Relaxed structures from a DFT study of the CsCl-type NiAl(110) / 12.1 Cl atoms per nm² / CsCl-type NiAl(110) junction

They can include metastable forms and reference structures, such as a clean host or a free molecule. Learned potentials proposed many of the starting structures, and made any amorphous part.

The stack (Al51Cl7Ni51), relaxed in r2SCAN under constraints:
109
Lattice="7.0148 0 0 2.3382 8.267 0 0 0 38" pbc="T T F"
Ni 3.507 0 6.5
Al 5.846 0.827 6.5
Ni 1.169 1.653 6.5
Al 3.507 2.48 6.5
Ni 5.846 3.307 6.5
Al 1.169 4.133 6.5
Ni 3.507 4.96 6.5
Al 5.846 5.787 6.5
Ni 8.184 6.614 6.5
Al 3.507 7.44 6.5
Ni 0 0 8.525
Al 2.338 0.827 8.525
Ni 4.676 1.653 8.525
Al 7.015 2.48 8.525
Ni 2.338 3.307 8.525
Al 4.676 4.133 8.525
Ni 7.015 4.96 8.525
Al 2.338 5.787 8.525
Ni 4.676 6.614 8.525
Al 7.015 7.44 8.525
Ni 3.512 0.007 10.539
Al 5.85 0.823 10.549
Ni 1.166 1.654 10.545
Al 3.5 2.483 10.538
Ni 5.849 3.31 10.537
Al 8.18 4.132 10.548
Ni 3.506 4.968 10.52
Al 5.836 5.794 10.555
Ni 8.181 6.615 10.551
Al 3.513 7.436 10.559
Ni 4.65 1.639 12.542
Al 4.674 4.126 12.534
Al 2.322 5.757 12.543
Al 2.316 0.805 12.56
Al 7.009 2.462 12.571
Ni 2.334 3.295 12.575
Ni 6.992 4.96 12.572
Ni 4.661 6.589 12.647
Al 6.984 7.441 12.575
Ni 2.337 8.246 12.588
Ni 8.154 6.588 14.446
Ni 3.487 0.015 14.513
Ni 1.156 1.671 14.516
Ni 5.83 3.296 14.462
Ni 3.51 4.906 14.519
Al 5.799 0.811 14.616
Al 3.53 2.502 14.58
Al 8.177 4.119 14.635
Al 3.411 7.323 14.647
Al 5.863 5.759 14.751
Cl 1.924 0.337 16.358
Al 3.977 4.571 16.755
Cl 5.801 5.686 17.346
Cl 4.037 2.728 17.873
Cl 2.379 5.617 18.137
Cl 7.679 2.714 19.011
Cl 5.374 0.257 19.803
Al 1.927 4.296 19.94
Cl 4.385 7.775 20.015
Al 7.538 2.365 21.575
Al 7.646 7.138 21.616
Al 2.91 0.81 21.7
Al 5.096 4.073 21.665
Ni 5.237 1.555 21.759
Ni 2.832 5.622 21.768
Ni 5.234 6.482 21.826
Ni 2.831 3.21 21.868
Ni 7.507 4.775 21.855
Ni 2.926 8.129 21.865
Ni 6.399 8.126 23.641
Al 6.377 0.696 23.719
Ni 1.696 1.548 23.7
Al 4.068 2.345 23.74
Ni 6.381 3.173 23.667
Al 4.043 7.293 23.746
Al 1.699 4.039 23.771
Ni 4.023 4.826 23.8
Al 6.35 5.658 23.758
Ni 8.717 6.498 23.774
Al 2.872 0.691 25.729
Ni 5.207 1.519 25.748
Al 7.537 2.356 25.74
Al 7.536 7.323 25.746
Ni 2.865 3.165 25.752
Al 5.213 3.993 25.752
Ni 7.546 4.849 25.767
Al 2.864 5.661 25.786
Ni 5.196 6.478 25.768
Ni 2.87 8.145 25.754
Al 6.37 0.695 27.775
Ni 1.693 1.522 27.775
Al 4.032 2.349 27.775
Ni 6.37 3.176 27.775
Al 1.693 4.002 27.775
Ni 4.032 4.829 27.775
Al 6.37 5.656 27.775
Ni 8.708 6.482 27.775
Al 4.032 7.309 27.775
Ni 6.37 8.136 27.775
Al 2.862 0.695 29.8
Ni 5.201 1.522 29.8
Al 7.539 2.349 29.8
Ni 2.862 3.176 29.8
Al 5.201 4.002 29.8
Ni 7.539 4.829 29.8
Al 2.862 5.656 29.8
Ni 5.201 6.482 29.8
Al 7.539 7.309 29.8
Ni 2.862 8.136 29.8

The stack (Al51Cl7Ni51), relaxed in r2SCAN under constraints:
109
Lattice="7.0148 0 0 2.3382 8.267 0 0 0 38" pbc="T T F"
Ni 3.507 0 6.5
Al 5.846 0.827 6.5
Ni 1.169 1.653 6.5
Al 3.507 2.48 6.5
Ni 5.846 3.307 6.5
Al 1.169 4.133 6.5
Ni 3.507 4.96 6.5
Al 5.846 5.787 6.5
Ni 8.184 6.614 6.5
Al 3.507 7.44 6.5
Ni 0 0 8.525
Al 2.338 0.827 8.525
Ni 4.676 1.653 8.525
Al 7.015 2.48 8.525
Ni 2.338 3.307 8.525
Al 4.676 4.133 8.525
Ni 7.015 4.96 8.525
Al 2.338 5.787 8.525
Ni 4.676 6.614 8.525
Al 7.015 7.44 8.525
Ni 3.522 0.01 10.538
Al 5.853 0.824 10.546
Ni 1.172 1.659 10.533
Al 3.503 2.49 10.547
Ni 5.851 3.318 10.52
Ni 3.513 4.972 10.531
Ni 8.182 6.615 10.544
Al 8.181 4.136 10.557
Al 5.847 5.793 10.567
Al 3.515 7.439 10.557
Al 2.335 0.812 12.535
Ni 4.675 1.653 12.548
Al 7.008 2.453 12.54
Al 4.673 4.126 12.544
Al 2.312 5.761 12.539
Ni 2.319 3.296 12.611
Ni 6.998 4.945 12.631
Ni 4.666 6.587 12.641
Al 6.997 7.433 12.579
Ni 2.334 8.249 12.597
Ni 3.494 0.013 14.496
Ni 1.189 1.661 14.489
Ni 5.841 3.26 14.51
Ni 3.512 4.945 14.469
Ni 8.163 6.633 14.491
Al 5.797 0.822 14.613
Al 3.558 2.486 14.572
Al 8.118 4.052 14.633
Al 3.456 7.404 14.562
Al 5.828 5.752 14.735
Cl 2.024 5.361 16.329
Cl 1.902 0.287 16.357
Al 5.547 3.515 16.774
Cl 5.699 5.696 17.247
Cl 3.849 2.766 17.86
Cl 7.255 2.854 18.2
Cl 8.13 8.142 18.605
Al 6.479 1.495 19.879
Cl 2.058 5.006 19.976
Al 2.775 1.277 21.626
Al 2.954 6.304 21.628
Al 7.492 7.853 21.643
Ni 7.488 2.868 21.724
Al 5.309 4.473 21.67
Ni 0.494 0.429 21.813
Ni 5.157 2.018 21.798
Ni 2.897 3.717 21.777
Ni 7.545 5.402 21.765
Ni 5.222 7.027 21.825
Ni 4.031 0.435 23.724
Al 6.371 1.267 23.725
Ni 1.676 2.073 23.75
Al 4.01 2.909 23.723
Al 1.683 4.536 23.687
Ni 4.032 5.378 23.687
Al 6.393 6.192 23.713
Ni 8.734 7.038 23.677
Al 4.052 7.868 23.735
Ni 6.374 3.71 23.776
Ni 0.52 0.414 25.734
Al 2.861 1.25 25.742
Ni 5.199 2.075 25.738
Ni 2.855 3.732 25.736
Al 5.199 4.559 25.733
Ni 7.549 5.376 25.731
Al 2.866 6.206 25.725
Ni 5.21 7.032 25.727
Al 7.546 7.857 25.728
Al 7.542 2.898 25.763
Ni 4.036 0.424 27.756
Al 6.375 1.251 27.756
Ni 1.698 2.078 27.756
Al 4.036 2.904 27.756
Ni 6.375 3.731 27.756
Al 1.698 4.558 27.756
Ni 4.036 5.385 27.756
Al 6.375 6.211 27.756
Ni 8.713 7.038 27.756
Al 4.036 7.865 27.756
Ni 0.529 0.424 29.781
Al 2.867 1.251 29.781
Ni 5.205 2.078 29.781
Al 7.544 2.904 29.781
Ni 2.867 3.731 29.781
Al 5.205 4.558 29.781
Ni 7.544 5.385 29.781
Al 2.867 6.211 29.781
Ni 5.205 7.038 29.781
Al 7.544 7.865 29.781

The stack (Al51Cl7Ni51), relaxed in r2SCAN under constraints:
109
Lattice="7.0148 0 0 2.3382 8.267 0 0 0 38" pbc="T T F"
Ni 3.507 0 6.5
Al 5.846 0.827 6.5
Ni 1.169 1.653 6.5
Al 3.507 2.48 6.5
Ni 5.846 3.307 6.5
Al 1.169 4.133 6.5
Ni 3.507 4.96 6.5
Al 5.846 5.787 6.5
Ni 8.184 6.614 6.5
Al 3.507 7.44 6.5
Ni 0 0 8.525
Al 2.338 0.827 8.525
Ni 4.676 1.653 8.525
Al 7.015 2.48 8.525
Ni 2.338 3.307 8.525
Al 4.676 4.133 8.525
Ni 7.015 4.96 8.525
Al 2.338 5.787 8.525
Ni 4.676 6.614 8.525
Al 7.015 7.44 8.525
Ni 3.525 0.012 10.537
Al 5.857 0.824 10.545
Ni 1.174 1.66 10.536
Al 3.503 2.49 10.548
Ni 5.852 3.317 10.522
Ni 3.513 4.972 10.532
Ni 8.187 6.619 10.542
Al 8.18 4.137 10.556
Al 5.849 5.792 10.568
Al 3.518 7.438 10.557
Al 2.337 0.808 12.539
Ni 4.68 1.647 12.544
Al 7.003 2.451 12.549
Al 4.67 4.122 12.546
Al 2.315 5.757 12.545
Ni 2.309 3.299 12.604
Ni 6.998 4.94 12.636
Ni 4.668 6.582 12.639
Al 7.002 7.427 12.579
Ni 2.34 8.244 12.595
Ni 1.181 1.655 14.494
Al 3.544 2.472 14.536
Ni 5.817 3.247 14.534
Ni 3.515 4.939 14.487
Ni 8.171 6.621 14.499
Ni 5.839 8.264 14.498
Al 5.798 0.807 14.608
Al 8.111 4.043 14.637
Al 3.465 7.403 14.566
Al 5.833 5.751 14.721
Cl 1.919 0.286 16.376
Cl 2.028 5.322 16.361
Al 5.54 3.525 16.779
Cl 5.765 5.675 17.272
Cl 7.04 2.53 18.216
Cl 3.902 3.021 18.245
Cl 7.198 8.219 19.027
Al 5.472 1.949 19.832
Cl 8.258 5.156 20.015
Al 6.655 8.065 21.554
Al 1.934 1.48 21.684
Ni 6.62 3.076 21.743
Al 4.47 4.686 21.725
Al 2.123 6.499 21.674
Ni 6.655 0.65 21.847
Ni 2.048 3.913 21.835
Ni 6.711 5.604 21.805
Ni 4.311 2.237 21.87
Ni 4.386 7.234 21.86
Ni 3.203 0.63 23.741
Al 7.854 4.749 23.732
Ni 3.191 5.588 23.733
Al 5.552 6.398 23.744
Ni 7.874 7.255 23.678
Al 5.539 1.471 23.762
Ni 0.837 2.292 23.788
Al 3.168 3.117 23.777
Ni 5.535 3.916 23.828
Al 3.203 8.081 23.759
Ni 6.696 0.617 25.766
Al 2.022 1.45 25.771
Ni 4.359 2.273 25.777
Al 6.702 3.1 25.803
Ni 2.012 3.94 25.779
Al 4.355 4.763 25.775
Ni 6.701 5.579 25.769
Al 2.015 6.415 25.754
Ni 4.361 7.236 25.755
Al 6.702 8.057 25.759
Ni 3.19 0.622 27.792
Al 5.529 1.449 27.792
Ni 0.852 2.275 27.792
Al 3.19 3.102 27.792
Ni 5.529 3.929 27.792
Al 7.867 4.756 27.792
Ni 3.19 5.582 27.792
Al 5.529 6.409 27.792
Ni 7.867 7.236 27.792
Al 3.19 8.062 27.792
Ni 6.698 0.622 29.817
Al 2.021 1.449 29.817
Ni 4.36 2.275 29.817
Al 6.698 3.102 29.817
Ni 2.021 3.929 29.817
Al 4.36 4.756 29.817
Ni 6.698 5.582 29.817
Al 2.021 6.409 29.817
Ni 4.36 7.236 29.817
Al 6.698 8.062 29.817

The stack (Al51Cl7Ni51), relaxed in r2SCAN under constraints:
109
Lattice="7.0148 0 0 2.3382 8.267 0 0 0 38" pbc="T T F"
Ni 3.507 0 6.5
Al 5.846 0.827 6.5
Ni 1.169 1.653 6.5
Al 3.507 2.48 6.5
Ni 5.846 3.307 6.5
Al 1.169 4.133 6.5
Ni 3.507 4.96 6.5
Al 5.846 5.787 6.5
Ni 8.184 6.614 6.5
Al 3.507 7.44 6.5
Ni 0 0 8.525
Al 2.338 0.827 8.525
Ni 4.676 1.653 8.525
Al 7.015 2.48 8.525
Ni 2.338 3.307 8.525
Al 4.676 4.133 8.525
Ni 7.015 4.96 8.525
Al 2.338 5.787 8.525
Ni 4.676 6.614 8.525
Al 7.015 7.44 8.525
Ni 3.495 0.008 10.544
Ni 5.858 3.304 10.543
Al 1.187 4.127 10.55
Ni 3.514 4.973 10.506
Al 5.845 5.794 10.537
Ni 8.192 6.608 10.531
Al 5.848 0.828 10.564
Ni 1.169 1.65 10.552
Al 3.509 2.483 10.555
Al 3.502 7.449 10.562
Al 4.673 4.146 12.511
Ni 7.029 4.972 12.542
Al 7.035 7.449 12.521
Al 2.331 0.832 12.592
Ni 4.665 1.668 12.609
Al 7.045 2.49 12.57
Ni 2.365 3.3 12.617
Al 2.342 5.779 12.551
Ni 4.681 6.634 12.591
Ni 0.004 0.004 12.653
Ni 5.823 3.342 14.441
Ni 5.889 8.21 14.441
Ni 3.54 4.95 14.511
Ni 8.165 6.569 14.47
Al 5.874 0.934 14.596
Ni 1.175 1.682 14.559
Al 8.183 4.135 14.635
Al 5.832 5.73 14.554
Al 3.51 2.516 14.722
Al 3.509 7.355 14.661
Cl 7.368 7.902 16.297
Cl 1.306 0.36 16.539
Al 4.029 4.637 16.738
Cl 3.727 2.518 17.29
Cl 5.592 5.378 18.017
Cl 2.206 5.472 18.063
Cl 6.096 1.036 19.871
Cl 2.729 0.257 20.096
Al 2.604 5.178 20.214
Al 5.792 4.828 21.737
Al 8.351 7.91 21.706
Al 3.61 1.554 21.79
Ni 5.954 2.313 21.845
Al 1.239 3.138 21.831
Ni 3.55 3.932 21.936
Ni 3.545 6.414 21.933
Ni 5.931 7.253 21.939
Ni 1.294 0.632 21.981
Ni 8.13 5.543 21.952
Ni 4.771 0.623 23.748
Al 7.087 1.468 23.837
Ni 2.427 2.301 23.839
Al 4.778 3.106 23.843
Ni 7.065 3.957 23.821
Al 2.407 4.808 23.859
Ni 4.736 5.574 23.898
Al 7.05 6.435 23.884
Ni 2.391 7.268 23.881
Al 4.749 8.058 23.87
Ni 1.255 0.664 25.878
Al 3.598 1.468 25.851
Ni 5.93 2.302 25.864
Al 1.246 3.138 25.859
Ni 3.582 3.948 25.863
Al 5.926 4.776 25.877
Ni 8.27 5.629 25.886
Al 3.582 6.439 25.889
Ni 5.917 7.261 25.897
Al 8.257 8.104 25.862
Ni 4.759 0.653 27.892
Al 7.097 1.48 27.892
Ni 2.42 2.307 27.892
Al 4.759 3.133 27.892
Ni 7.097 3.96 27.892
Al 2.42 4.787 27.892
Ni 4.759 5.613 27.892
Al 7.097 6.44 27.892
Ni 2.42 7.267 27.892
Al 4.759 8.094 27.892
Ni 1.251 0.653 29.917
Al 3.59 1.48 29.917
Ni 5.928 2.307 29.917
Al 1.251 3.133 29.917
Ni 3.59 3.96 29.917
Al 5.928 4.787 29.917
Ni 8.266 5.613 29.917
Al 3.59 6.44 29.917
Ni 5.928 7.267 29.917
Al 8.266 8.094 29.917

The stack (Al50Cl7Ni50), relaxed in r2SCAN under constraints:
107
Lattice="7.0148 0 0 2.3382 8.267 0 0 0 38" pbc="T T F"
Ni 3.507 0 6.5
Al 5.846 0.827 6.5
Ni 1.169 1.653 6.5
Al 3.507 2.48 6.5
Ni 5.846 3.307 6.5
Al 1.169 4.133 6.5
Ni 3.507 4.96 6.5
Al 5.846 5.787 6.5
Ni 8.184 6.614 6.5
Al 3.507 7.44 6.5
Ni 0 0 8.525
Al 2.338 0.827 8.525
Ni 4.676 1.653 8.525
Al 7.015 2.48 8.525
Ni 2.338 3.307 8.525
Al 4.676 4.133 8.525
Ni 7.015 4.96 8.525
Al 2.338 5.787 8.525
Ni 4.676 6.614 8.525
Al 7.015 7.44 8.525
Ni 3.497 0.014 10.541
Ni 5.848 3.293 10.541
Al 1.169 4.131 10.543
Ni 3.511 4.953 10.542
Al 5.857 5.789 10.541
Ni 8.185 6.62 10.539
Al 3.512 7.452 10.528
Al 5.842 0.836 10.554
Ni 1.174 1.655 10.586
Al 3.51 2.481 10.555
Al 4.712 4.175 12.531
Al 2.35 5.811 12.512
Ni 4.695 6.67 12.534
Al 7.019 7.455 12.527
Ni 0.017 0.006 12.57
Al 2.328 0.873 12.633
Ni 4.68 1.709 12.623
Al 7.058 2.485 12.613
Ni 2.355 3.327 12.594
Ni 7.037 4.937 12.577
Ni 3.504 4.99 14.424
Ni 8.2 6.635 14.404
Al 5.875 0.845 14.544
Ni 5.814 3.358 14.472
Ni 5.886 8.203 14.471
Al 3.574 2.594 14.643
Al 1.231 4.259 14.64
Al 5.832 5.822 14.625
Al 3.53 7.391 14.596
Cl 7.016 0.058 16.414
Cl 3.228 1.218 16.369
Cl 7.174 3.361 16.38
Cl 5.8 6.426 17.896
Cl 3.73 3.863 18.818
Cl 1.378 1.511 19.541
Al 5.018 5.515 19.666
Cl 5.096 0.71 19.769
Al 3.591 3.584 21.3
Al 1.364 0.101 21.351
Al 5.975 2.028 21.443
Al 8.161 5.3 21.417
Ni 1.281 2.784 21.506
Ni 5.899 6.849 21.529
Ni 3.654 1.078 21.619
Ni 5.898 4.431 21.622
Ni 3.569 5.997 21.592
Ni 8.308 7.707 21.577
Ni 7.13 1.084 23.388
Ni 4.764 2.773 23.444
Ni 2.44 4.396 23.405
Al 4.778 0.251 23.497
Al 2.431 1.925 23.463
Al 7.138 3.571 23.49
Al 4.77 5.269 23.516
Ni 7.095 6.052 23.55
Al 2.412 6.882 23.501
Ni 4.772 7.729 23.526
Al 1.259 0.288 25.493
Ni 3.608 1.112 25.499
Al 5.948 1.921 25.475
Ni 1.268 2.749 25.495
Al 3.598 3.587 25.485
Ni 5.94 4.396 25.497
Al 8.291 5.222 25.497
Ni 3.608 6.081 25.513
Al 5.94 6.892 25.533
Ni 8.274 7.707 25.513
Al 4.774 0.276 27.521
Ni 7.112 1.103 27.521
Al 2.436 1.929 27.521
Ni 4.774 2.756 27.521
Al 7.112 3.583 27.521
Ni 2.436 4.41 27.521
Al 4.774 5.236 27.521
Ni 7.112 6.063 27.521
Al 2.436 6.89 27.521
Ni 4.774 7.716 27.521
Al 1.267 0.276 29.546
Ni 3.605 1.103 29.546
Al 5.943 1.929 29.546
Ni 1.267 2.756 29.546
Al 3.605 3.583 29.546
Ni 5.943 4.41 29.546
Al 8.281 5.236 29.546
Ni 3.605 6.063 29.546
Al 5.943 6.89 29.546
Ni 8.281 7.716 29.546

The stack (Al49Cl7Ni49), relaxed in r2SCAN under constraints:
105
Lattice="7.0148 0 0 2.3382 8.267 0 0 0 38" pbc="T T F"
Ni 3.507 0 6.5
Al 5.846 0.827 6.5
Ni 1.169 1.653 6.5
Al 3.507 2.48 6.5
Ni 5.846 3.307 6.5
Al 1.169 4.133 6.5
Ni 3.507 4.96 6.5
Al 5.846 5.787 6.5
Ni 8.184 6.614 6.5
Al 3.507 7.44 6.5
Ni 0 0 8.525
Al 2.338 0.827 8.525
Ni 4.676 1.653 8.525
Al 7.015 2.48 8.525
Ni 2.338 3.307 8.525
Al 4.676 4.133 8.525
Ni 7.015 4.96 8.525
Al 2.338 5.787 8.525
Ni 4.676 6.614 8.525
Al 7.015 7.44 8.525
Ni 3.506 0.023 10.51
Al 5.86 0.812 10.53
Ni 1.17 1.647 10.538
Al 3.486 2.495 10.547
Ni 3.511 4.972 10.54
Ni 8.196 6.594 10.537
Ni 5.844 3.311 10.553
Al 1.168 4.125 10.567
Al 5.839 5.787 10.56
Al 3.515 7.43 10.568
Ni 4.667 1.62 12.492
Al 7.023 2.445 12.549
Al 6.982 7.419 12.49
Al 2.327 0.792 12.565
Al 4.63 4.111 12.557
Ni 6.986 4.949 12.618
Al 2.312 5.74 12.585
Ni 2.325 8.217 12.607
Ni 2.305 3.28 12.657
Ni 4.659 6.574 12.664
Ni 5.837 3.276 14.432
Ni 8.109 6.68 14.419
Al 5.846 0.899 14.536
Ni 1.191 1.626 14.52
Ni 5.916 8.258 14.451
Al 3.564 2.43 14.58
Ni 3.485 4.93 14.558
Al 8.12 4.05 14.709
Al 5.764 5.653 14.679
Al 3.452 7.384 14.651
Cl 6.663 6.961 16.353
Cl 1.053 0.36 16.559
Cl 2.326 4.54 16.587
Cl 7.631 2.927 19.289
Cl 8.78 7.049 19.423
Cl 5.143 5.372 19.543
Cl 3.282 0.616 19.553
Al 4.287 1.83 21.131
Al 1.907 3.477 21.11
Al 6.686 0.098 21.207
Ni 6.582 2.499 21.29
Ni 4.203 4.247 21.302
Al 6.54 5.162 21.254
Ni 1.858 5.857 21.342
Ni 1.897 1.022 21.362
Ni 5.435 0.981 23.145
Ni 3.121 2.624 23.134
Ni 7.754 4.296 23.141
Al 3.09 0.101 23.187
Al 5.434 3.452 23.216
Al 3.086 5.114 23.234
Al 7.724 6.785 23.201
Ni 3.108 7.556 23.188
Al 0.773 1.802 23.258
Ni 5.398 5.912 23.287
Al 6.583 0.123 25.214
Al 4.237 1.772 25.21
Ni 6.571 2.594 25.231
Al 1.906 3.432 25.213
Ni 4.241 4.247 25.235
Al 6.59 5.076 25.235
Ni 1.895 5.916 25.241
Ni 6.577 7.563 25.232
Ni 1.903 0.941 25.251
Al 4.23 6.742 25.253
Al 3.07 0.118 27.253
Ni 5.408 0.944 27.253
Al 0.731 1.771 27.253
Ni 3.07 2.598 27.253
Al 5.408 3.425 27.253
Ni 7.746 4.251 27.253
Al 3.07 5.078 27.253
Ni 5.408 5.905 27.253
Al 7.746 6.731 27.253
Ni 3.07 7.558 27.253
Al 6.577 0.118 29.278
Ni 1.901 0.944 29.278
Al 4.239 1.771 29.278
Ni 6.577 2.598 29.278
Al 1.901 3.425 29.278
Ni 4.239 4.251 29.278
Al 6.577 5.078 29.278
Ni 1.901 5.905 29.278
Al 4.239 6.731 29.278
Ni 6.577 7.558 29.278

One of the parted halves (Al27Cl3Ni25), relaxed in r2SCAN with the first 20 atoms held:
55
Lattice="7.0148 0 0 2.3382 8.267 0 0 0 38" pbc="T T F"
Ni 3.507 0 6.5
Al 5.846 0.827 6.5
Ni 1.169 1.653 6.5
Al 3.507 2.48 6.5
Ni 5.846 3.307 6.5
Al 1.169 4.133 6.5
Ni 3.507 4.96 6.5
Al 5.846 5.787 6.5
Ni 8.184 6.614 6.5
Al 3.507 7.44 6.5
Ni 0 0 8.525
Al 2.338 0.827 8.525
Ni 4.676 1.653 8.525
Al 7.015 2.48 8.525
Ni 2.338 3.307 8.525
Al 4.676 4.133 8.525
Ni 7.015 4.96 8.525
Al 2.338 5.787 8.525
Ni 4.676 6.614 8.525
Al 7.015 7.44 8.525
Al 5.853 0.82 10.545
Ni 1.167 1.657 10.538
Al 3.507 2.48 10.544
Ni 5.848 3.303 10.538
Al 8.177 4.14 10.545
Ni 3.5 4.961 10.535
Ni 8.184 6.613 10.549
Ni 5.853 8.266 10.535
Al 5.845 5.788 10.554
Al 3.508 7.439 10.554
Al 2.334 0.82 12.541
Al 4.682 4.141 12.541
Ni 0.004 0.009 12.591
Ni 4.695 1.639 12.554
Al 7.015 2.48 12.586
Ni 2.32 3.322 12.555
Ni 7.012 4.952 12.591
Al 2.339 5.782 12.585
Ni 4.677 6.614 12.593
Al 7.015 7.445 12.585
Ni 1.201 1.621 14.544
Al 3.508 2.48 14.488
Ni 5.814 3.339 14.543
Ni 8.184 6.614 14.497
Ni 3.447 0.048 14.563
Ni 3.57 4.913 14.565
Al 5.833 0.834 14.691
Al 1.184 4.127 14.691
Al 5.879 5.85 14.651
Al 3.475 7.378 14.651
Al 2.363 0.934 16.544
Al 4.653 4.025 16.544
Cl 3.507 2.48 17.851
Cl 5.668 5.037 18.093
Cl 3.703 8.178 18.096

One of the parted halves (Al24Cl4Ni26), relaxed in r2SCAN with the first 20 atoms held:
54
Lattice="7.0148 0 0 2.3382 8.267 0 0 0 38" pbc="T T F"
Al 6.557 0.598 27.742
Ni 1.88 1.425 27.742
Al 4.218 2.252 27.742
Ni 6.557 3.079 27.742
Al 1.88 3.905 27.742
Ni 4.218 4.732 27.742
Al 6.557 5.559 27.742
Ni 1.88 6.385 27.742
Al 4.218 7.212 27.742
Ni 6.557 8.039 27.742
Al 3.049 0.598 29.767
Ni 5.387 1.425 29.767
Al 0.711 2.252 29.767
Ni 3.049 3.079 29.767
Al 5.387 3.905 29.767
Ni 7.726 4.732 29.767
Al 3.049 5.559 29.767
Ni 5.387 6.385 29.767
Al 7.726 7.212 29.767
Ni 3.049 8.039 29.767
Cl 6.44 1.804 19.702
Cl 7.689 5.856 19.761
Cl 3.732 4.1 19.922
Cl 4.479 7.62 19.952
Al 3.098 0.62 21.612
Al 0.682 2.227 21.571
Al 7.813 7.151 21.636
Ni 5.391 1.343 21.739
Ni 2.958 2.98 21.729
Al 5.263 3.967 21.683
Ni 7.577 4.678 21.748
Ni 3.005 5.475 21.787
Ni 5.354 6.409 21.897
Ni 3.087 7.958 21.874
Ni 1.905 1.455 23.61
Ni 6.562 3.098 23.59
Al 1.894 3.963 23.64
Ni 6.588 8.054 23.624
Al 6.581 0.623 23.713
Al 4.237 2.261 23.684
Al 6.567 5.577 23.742
Ni 1.89 6.414 23.717
Ni 4.236 4.735 23.769
Al 4.223 7.207 23.777
Al 3.053 0.607 25.696
Ni 5.383 1.424 25.716
Al 0.714 2.263 25.685
Ni 3.044 3.084 25.689
Al 5.405 3.893 25.715
Ni 7.744 4.733 25.721
Al 3.045 5.564 25.745
Al 7.721 7.223 25.715
Ni 5.384 6.381 25.766
Ni 3.044 8.049 25.75

One of the parted halves (Al25Cl4Ni25), relaxed in r2SCAN with the first 20 atoms held:
54
Lattice="7.0148 0 0 2.3382 8.267 0 0 0 38" pbc="T T F"
Ni 3.507 0 6.5
Al 5.846 0.827 6.5
Ni 1.169 1.653 6.5
Al 3.507 2.48 6.5
Ni 5.846 3.307 6.5
Al 1.169 4.133 6.5
Ni 3.507 4.96 6.5
Al 5.846 5.787 6.5
Ni 8.184 6.614 6.5
Al 3.507 7.44 6.5
Ni 0 0 8.525
Al 2.338 0.827 8.525
Ni 4.676 1.653 8.525
Al 7.015 2.48 8.525
Ni 2.338 3.307 8.525
Al 4.676 4.133 8.525
Ni 7.015 4.96 8.525
Al 2.338 5.787 8.525
Ni 4.676 6.614 8.525
Al 7.015 7.44 8.525
Ni 1.172 1.665 10.502
Al 3.511 2.475 10.544
Ni 5.839 3.307 10.535
Ni 5.864 8.264 10.515
Al 5.852 0.816 10.555
Al 8.17 4.138 10.558
Ni 3.5 4.959 10.559
Al 5.835 5.782 10.572
Ni 8.186 6.618 10.552
Al 3.504 7.428 10.563
Al 2.311 0.786 12.473
Al 6.996 2.442 12.521
Ni 4.668 1.6 12.602
Ni 2.328 3.274 12.58
Al 4.665 4.097 12.565
Ni 6.973 4.934 12.644
Al 2.296 5.748 12.578
Al 6.972 7.396 12.568
Ni 9.32 8.214 12.64
Ni 4.633 6.581 12.666
Ni 3.438 0.064 14.426
Ni 1.182 1.606 14.365
Al 3.509 2.493 14.548
Ni 5.897 3.264 14.486
Ni 3.521 4.957 14.509
Ni 8.144 6.616 14.536
Al 1.176 4.076 14.582
Al 5.79 0.779 14.652
Al 5.809 5.715 14.687
Al 3.421 7.351 14.666
Cl 2.017 0.302 16.372
Cl 2.744 3.844 16.446
Cl 5.805 2.096 16.538
Cl 7.063 6.134 16.567

One of the parted halves (Al26Cl3Ni26), relaxed in r2SCAN with the first 20 atoms held:
55
Lattice="7.0148 0 0 2.3382 8.267 0 0 0 38" pbc="T T F"
Al 6.557 0.598 27.742
Ni 1.88 1.425 27.742
Al 4.218 2.252 27.742
Ni 6.557 3.079 27.742
Al 1.88 3.905 27.742
Ni 4.218 4.732 27.742
Al 6.557 5.559 27.742
Ni 1.88 6.385 27.742
Al 4.218 7.212 27.742
Ni 6.557 8.039 27.742
Al 3.049 0.598 29.767
Ni 5.387 1.425 29.767
Al 0.711 2.252 29.767
Ni 3.049 3.079 29.767
Al 5.387 3.905 29.767
Ni 7.726 4.732 29.767
Al 3.049 5.559 29.767
Ni 5.387 6.385 29.767
Al 7.726 7.212 29.767
Ni 3.049 8.039 29.767
Cl 3.076 5.552 18.249
Cl 0.907 3.026 18.529
Cl 5.193 8.126 18.554
Al 2.073 4.246 19.864
Al 4.035 6.87 19.868
Al 3.083 0.638 21.563
Al 0.679 2.214 21.57
Al 5.274 3.983 21.602
Al 7.842 7.135 21.603
Ni 3.048 5.56 21.67
Ni 5.388 1.426 21.784
Ni 3.003 3.074 21.774
Ni 7.685 4.691 21.799
Ni 5.43 6.427 21.802
Ni 3.097 8.044 21.775
Al 6.554 0.603 23.699
Ni 1.881 1.426 23.677
Al 4.222 2.249 23.698
Ni 6.554 3.096 23.671
Al 1.892 3.927 23.7
Al 6.558 5.559 23.734
Al 4.208 7.192 23.7
Ni 6.561 8.024 23.67
Ni 4.216 4.728 23.753
Ni 1.884 6.391 23.755
Al 3.052 0.595 25.708
Ni 5.388 1.426 25.711
Al 0.709 2.255 25.708
Ni 3.045 3.072 25.717
Al 5.39 3.899 25.724
Ni 7.735 4.735 25.73
Al 3.05 5.559 25.746
Ni 5.379 6.383 25.73
Al 7.724 7.22 25.724
Ni 3.055 8.046 25.718
